Relaxed structures from a DFT study of interstitial Ta in SiC (P63mc)

They can include metastable forms and reference structures, such as a clean host or a free molecule. Learned potentials proposed many of the starting structures, and made any amorphous part.

A periodic cell (C200Si200Ta, charge +1), relaxed in r2SCAN:
401
Lattice="15.3893 0 0 -7.6947 13.3275 0 0 0 20.1545" pbc="T T T"
Si 1.538 7.997 -0.002
C 3.075 -0.001 1.883
C -1.537 2.665 1.881
C 1.539 2.666 1.882
C 4.608 2.666 1.876
C 7.687 2.661 1.875
C 10.771 2.662 1.878
C -3.077 5.332 1.881
C 0 5.332 1.887
C 3.075 5.331 1.887
C 6.148 5.333 1.879
C 9.23 5.332 1.878
C -4.617 7.999 1.881
C -1.539 7.997 1.887
C 1.537 7.996 1.889
C 4.614 7.996 1.888
C 7.689 7.999 1.88
C -3.078 10.662 1.882
C -0.002 10.66 1.887
C 3.076 10.66 1.888
C 6.153 10.661 1.886
C 9.23 10.663 1.882
C -1.543 13.32 1.876
C 1.536 13.321 1.879
C 4.615 13.322 1.88
C 7.693 13.324 1.882
Si 0.005 1.772 2.501
Si 3.074 1.775 2.509
Si 6.139 1.768 2.488
Si 9.228 1.769 2.491
Si 12.315 1.769 2.495
Si -1.537 4.442 2.506
Si 1.538 4.442 2.514
Si 4.612 4.441 2.51
Si 7.685 4.442 2.491
Si 10.773 4.443 2.494
Si -3.077 7.11 2.506
Si -0.001 7.108 2.517
Si 3.076 7.108 2.517
Si 6.152 7.108 2.512
Si 9.228 7.115 2.495
Si -4.619 9.781 2.501
Si -1.541 9.773 2.514
Si 1.537 9.772 2.517
Si 4.614 9.773 2.516
Si 7.692 9.774 2.512
Si -6.158 12.438 2.51
Si -3.082 12.437 2.509
Si -0.004 12.436 2.51
Si 3.076 12.436 2.512
Si 6.154 12.437 2.512
C 0.012 1.768 4.395
C 3.072 1.774 4.406
C 6.122 1.758 4.374
C 9.223 1.768 4.385
C 12.321 1.767 4.387
C -1.537 4.44 4.407
C 1.537 4.441 4.412
C 4.611 4.439 4.408
C 7.682 4.438 4.385
C 10.775 4.444 4.389
C -3.08 7.112 4.407
C -0.002 7.107 4.416
C 3.076 7.107 4.414
C 6.153 7.107 4.411
C 9.23 7.121 4.387
C -4.619 9.789 4.395
C -1.542 9.773 4.412
C 1.537 9.773 4.414
C 4.615 9.773 4.414
C 7.692 9.774 4.41
C -6.157 12.438 4.407
C -3.084 12.436 4.406
C -0.006 12.437 4.408
C 3.075 12.438 4.411
C 6.155 12.437 4.41
Si 7.648 2.639 4.945
Si -1.52 2.65 4.984
Si 1.541 2.663 5.029
Si 4.603 2.662 5.026
Si 10.779 2.656 4.972
Si -3.078 5.331 5.009
Si 0.003 5.331 5.035
Si 3.075 5.331 5.035
Si 6.147 5.329 5.027
Si 9.228 5.342 4.972
Si -4.621 8.021 4.984
Si -1.538 8 5.035
Si 1.538 7.996 5.037
Si 4.614 7.996 5.036
Si 7.689 8 5.029
Si -3.079 10.666 5.029
Si -0.002 10.66 5.035
Si 3.076 10.66 5.036
Si 6.153 10.661 5.035
Si 9.229 10.667 5.029
Si -4.62 13.326 5.031
Si -1.549 13.318 5.026
Si 1.533 13.321 5.027
Si 4.617 13.322 5.029
Si 7.696 13.322 5.029
C 7.567 2.592 6.846
C 3.075 -0.001 6.921
C -1.453 2.612 6.88
C 10.778 2.624 6.852
C 1.549 2.66 6.921
C 4.599 2.659 6.918
C -3.06 5.342 6.92
C 0.004 5.329 6.93
C 3.076 5.329 6.925
C 6.145 5.325 6.923
C 9.2 5.357 6.852
C -1.539 8.001 6.93
C 1.539 7.997 6.928
C 4.615 7.996 6.926
C 7.693 8 6.925
C -4.621 8.098 6.88
C -6.16 10.675 6.92
C -3.078 10.674 6.921
C -0.003 10.662 6.925
C 3.076 10.662 6.926
C 6.155 10.662 6.925
C -7.686 13.318 6.92
C -1.554 13.316 6.918
C 1.528 13.321 6.923
C 4.619 13.324 6.925
Si 9.076 3.463 7.115
Si 12.494 3.476 7.463
Si 10.796 6.417 7.463
Si 1.542 0.885 7.558
Si 4.609 0.884 7.557
Si 7.671 0.85 7.56
Si 10.764 0.866 7.552
Si 13.868 0.85 7.561
Si 0.041 3.555 7.564
Si 3.076 3.552 7.557
Si 6.11 3.553 7.56
Si -1.521 6.23 7.571
Si 1.545 6.222 7.56
Si 4.608 6.221 7.559
Si 7.67 6.224 7.552
Si -3.057 8.92 7.564
Si 0.005 8.889 7.56
Si 3.077 8.885 7.559
Si 6.15 8.888 7.558
Si 9.209 8.92 7.561
Si 1.535 11.543 7.559
Si 4.616 11.545 7.558
Si -4.619 11.556 7.558
Si -1.542 11.55 7.557
Si 7.694 11.55 7.557
Ta 10.652 4.373 8.45
C 10.776 0.868 9.448
C 7.678 6.234 9.448
C 1.542 0.888 9.454
C 4.614 0.887 9.452
C 7.686 0.889 9.453
C 13.86 0.882 9.454
C 6.151 3.547 9.453
C 0.014 3.55 9.457
C 3.081 3.554 9.453
C 12.391 3.557 9.542
C -1.504 6.24 9.461
C 1.549 6.221 9.454
C 4.616 6.22 9.453
C 10.815 6.287 9.542
C -3.075 8.899 9.457
C 0.006 8.893 9.454
C 3.08 8.886 9.454
C 6.154 8.889 9.453
C 9.232 8.897 9.454
C 4.619 11.548 9.453
C -4.617 11.554 9.454
C -1.538 11.554 9.453
C 1.539 11.55 9.453
C 7.695 11.551 9.453
C 9.189 3.529 9.722
Si 3.078 0.001 10.081
Si -1.508 2.649 10.109
Si 7.664 2.648 10.142
Si 1.55 2.662 10.084
Si 4.612 2.661 10.082
Si 0.022 5.33 10.085
Si 3.082 5.33 10.08
Si 6.147 5.326 10.081
Si -4.616 8.032 10.109
Si -1.529 8.017 10.085
Si 1.543 7.999 10.08
Si 4.617 7.997 10.079
Si 7.691 8.012 10.082
Si -6.156 10.672 10.083
Si -3.076 10.674 10.084
Si 0.001 10.666 10.08
Si 3.078 10.662 10.079
Si 6.157 10.663 10.079
Si -7.686 13.323 10.083
Si -1.546 13.326 10.082
Si 1.53 13.322 10.081
Si 4.628 13.317 10.082
Si 10.758 2.573 10.182
Si -2.99 5.382 10.165
Si 9.146 5.365 10.182
C 0.004 0 11.97
C 3.079 0.001 11.969
C 6.154 0.001 11.971
C 9.233 0.003 11.969
C 12.317 -0.001 11.97
C 10.791 2.649 12.033
C -1.523 2.659 11.99
C 1.544 2.664 11.971
C 4.616 2.664 11.971
C 7.674 2.654 12.017
C -3.065 5.339 12.016
C 0.006 5.33 11.972
C 3.081 5.331 11.967
C 6.157 5.33 11.969
C 9.228 5.356 12.033
C -4.615 8.015 11.99
C -1.537 8.002 11.972
C 1.54 7.998 11.967
C 4.618 7.997 11.966
C 7.697 8.002 11.97
C -6.154 10.666 11.97
C -3.077 10.668 11.971
C 0.001 10.665 11.967
C 3.079 10.664 11.966
C 6.157 10.663 11.967
Si 0.013 1.772 12.612
Si 3.079 1.777 12.602
Si 6.144 1.77 12.624
Si 9.224 1.77 12.626
Si 12.334 1.765 12.631
Si -1.522 4.436 12.622
Si 1.545 4.441 12.602
Si 4.617 4.441 12.602
Si 7.683 4.439 12.626
Si 10.776 4.445 12.623
Si -3.075 7.126 12.622
Si 0.003 7.11 12.602
Si 3.08 7.109 12.599
Si 6.157 7.11 12.6
Si 9.234 7.134 12.631
Si -4.615 9.788 12.612
Si -1.537 9.78 12.602
Si 1.54 9.775 12.599
Si 4.618 9.775 12.598
Si 7.695 9.779 12.601
Si -6.153 12.441 12.602
Si -3.078 12.441 12.602
Si -0.002 12.44 12.602
Si 3.08 12.439 12.6
Si 6.16 12.437 12.601
C 0.006 1.775 14.502
C 3.079 1.777 14.496
C 6.149 1.774 14.51
C 9.233 1.775 14.512
C 12.321 1.773 14.515
C -1.533 4.441 14.508
C 1.541 4.442 14.496
C 4.618 4.443 14.495
C 7.692 4.443 14.512
C 10.774 4.444 14.51
C -3.077 7.114 14.508
C 0.001 7.109 14.495
C 3.079 7.109 14.492
C 6.157 7.109 14.494
C 9.235 7.119 14.515
C -4.616 9.78 14.502
C -1.538 9.776 14.496
C 1.54 9.774 14.492
C 4.617 9.774 14.492
C 7.695 9.776 14.495
C -6.155 12.44 14.495
C -3.078 12.44 14.496
C 0 12.44 14.495
C 3.079 12.44 14.494
C 6.158 12.439 14.495
Si 0.002 -0.001 15.12
Si 3.078 0.001 15.118
Si -1.531 2.663 15.13
Si 1.542 2.666 15.121
Si 4.614 2.666 15.123
Si 7.691 2.664 15.128
Si 10.776 2.663 15.127
Si -3.074 5.334 15.126
Si 0.005 5.332 15.122
Si 3.079 5.332 15.117
Si 6.153 5.333 15.123
Si 9.233 5.335 15.127
Si -4.615 8.005 15.13
Si -1.536 8.001 15.122
Si 1.54 7.998 15.116
Si 4.617 7.998 15.116
Si 7.692 8.002 15.124
Si -6.156 10.665 15.12
Si -3.076 10.665 15.121
Si 0.001 10.663 15.117
Si 3.079 10.662 15.116
Si 6.156 10.662 15.117
Si -1.54 13.326 15.123
Si 1.539 13.325 15.123
Si 4.62 13.323 15.124
C 0 -0.001 17.007
C 3.077 0 17.005
C -1.536 2.665 17.013
C 1.54 2.666 17.007
C 4.614 2.667 17.008
C 7.693 2.665 17.012
C 10.774 2.665 17.011
C -3.076 5.332 17.011
C 0.002 5.333 17.008
C 3.077 5.333 17.005
C 6.153 5.333 17.008
C 9.233 5.333 17.011
C -4.616 7.999 17.013
C -1.537 7.998 17.008
C 1.539 7.997 17.005
C 4.616 7.997 17.004
C 7.692 7.999 17.01
C -6.157 10.663 17.007
C -3.077 10.663 17.007
C 0.001 10.661 17.005
C 3.078 10.661 17.004
C 6.155 10.662 17.005
C -1.539 13.325 17.008
C 1.539 13.325 17.008
C 4.617 13.325 17.01
Si 1.539 0.889 17.634
Si 4.616 0.888 17.634
Si 7.694 0.886 17.635
Si 10.773 0.886 17.636
Si 13.851 0.887 17.637
Si 0.002 3.555 17.637
Si 3.077 3.556 17.635
Si 6.153 3.555 17.635
Si 9.233 3.554 17.636
Si 12.313 3.554 17.637
Si -1.537 6.221 17.636
Si 1.54 6.221 17.636
Si 4.614 6.222 17.635
Si 7.692 6.221 17.636
Si 10.773 6.221 17.637
Si -3.076 8.887 17.637
Si 0.002 8.886 17.636
Si 3.077 8.885 17.634
Si 6.153 8.886 17.635
Si 9.232 8.887 17.637
Si -1.538 11.549 17.635
Si 1.539 11.548 17.635
Si 4.616 11.548 17.635
Si 7.693 11.55 17.635
Si -4.617 11.551 17.634
C 1.538 0.888 19.529
C 4.615 0.888 19.528
C 7.693 0.886 19.528
C 10.771 0.886 19.529
C 13.849 0.887 19.53
C 0 3.555 19.53
C 3.075 3.556 19.527
C 6.152 3.555 19.528
C 9.232 3.553 19.529
C 12.312 3.554 19.53
C -1.538 6.221 19.53
C 1.538 6.221 19.531
C 4.613 6.221 19.529
C 7.692 6.22 19.529
C 10.772 6.22 19.53
C -3.077 8.885 19.53
C 0 8.884 19.531
C 3.076 8.884 19.53
C 6.152 8.886 19.529
C 9.232 8.885 19.53
C -4.618 11.55 19.529
C -1.538 11.548 19.527
C 1.538 11.547 19.529
C 4.615 11.547 19.529
C 7.692 11.549 19.528
Si 3.076 -0.001 20.148
Si -1.538 2.665 20.146
Si 1.539 2.666 20.147
Si 4.612 2.667 20.144
Si 7.691 2.664 20.142
Si 10.772 2.664 20.143
Si -3.077 5.332 20.146
Si 6.151 5.333 20.145
Si 9.231 5.332 20.143
Si -4.617 7.998 20.146
Si 7.69 7.998 20.147
Si -3.077 10.662 20.147
Si 9.231 10.663 20.148
Si -1.541 13.323 20.144
Si 1.538 13.323 20.145
Si 4.616 13.324 20.147
Si 7.693 13.326 20.148
Si 0.001 5.332 20.15
Si 3.076 5.332 20.151
Si -1.538 7.997 20.15
Si 4.614 7.997 20.151
Si 0 10.66 20.151
Si 3.076 10.66 20.151
Si 6.153 10.661 20.151
